Computed properties of K3Ag2AuAs2 (P2/c)

K3Ag2AuAs2 was derived from K3Au3As2 (R-3m; itself a constructed crystal) by replacing 66.7% of the Au by Ag in an ordered pattern, then rearranging the Ag and Au atoms into a pattern of space group P2/c.

We optimised the atoms and lattice with plane-wave HSE06 in VASP, keeping the symmetry. For comparison we relaxed it with r2SCAN (VASP), the machine-learned potential PET-OMat-S and PBEsol (VASP).

Computing times, on virtual CPUs of a shared AMD EPYC server
Method | k-points | One run
HSE06 (VASP) | 2×2×2 | 8.8 min on 16 CPUs
PBEsol (VASP) | 4×4×3 | 3.2 min on 4 CPUs
r2SCAN (VASP) | 4×4×3 | 4.1 min on 8 CPUs
PET-OMat-S | n/a | under 1 s on 1 CPU
One run is the wall time to compute the 16-atom cell from scratch, at fixed geometry with those k-points, plus any analysis of its bands, orbitals and charges, which differs between methods. Semilocal runs correct the energies, forces and stresses of HSE06 (VASP) for a coarse k-mesh, and a single run's time leaves them out.

The HSE06 k-mesh is coarse, which can put its gap about 0.1 eV off.

{"space_group": "P2/c (No. 13)", "abc_angstrom": [7.819, 6.137, 10.5], "angles": [90, 115.62, 90], "sites": [["K", "2e", 0, 0.2564, 0.25], ["K", "4g", 0.2281, 0.7479, 0.1593], ["As", "4g", 0.2406, 0.7449, 0.4965], ["Ag", "2d", 0.5, 0, 0], ["Au", "2b", 0.5, 0.5, 0], ["Ag", "2f", 0.5, 0.2474, 0.25]]}

At 0 K, PET-OMat-S finds no imaginary vibration in a supercell of 64 atoms.

Property | HSE06 | r2SCAN | PET-OMat-S | PBEsol
Band gap (eV) | 1.66 | 1.19 | n/a | 0.85
Formation energy (eV/atom) | −0.465 | −0.503 | −0.415 | −0.377
Volume per atom (Å³) | 28.39 | 27.55 | 28.92 | 26.76
Bulk modulus (GPa) | n/a | n/a | 22 | n/a
Harmonic-mean electron mass (m_e) | n/a | 0.264 | n/a | 0.221
Harmonic-mean hole mass (m_e) | n/a | 0.50 | n/a | 0.40

In HSE06 the gap is direct in this ordered cell; the valence edge is mainly As p, Ag d and Au d.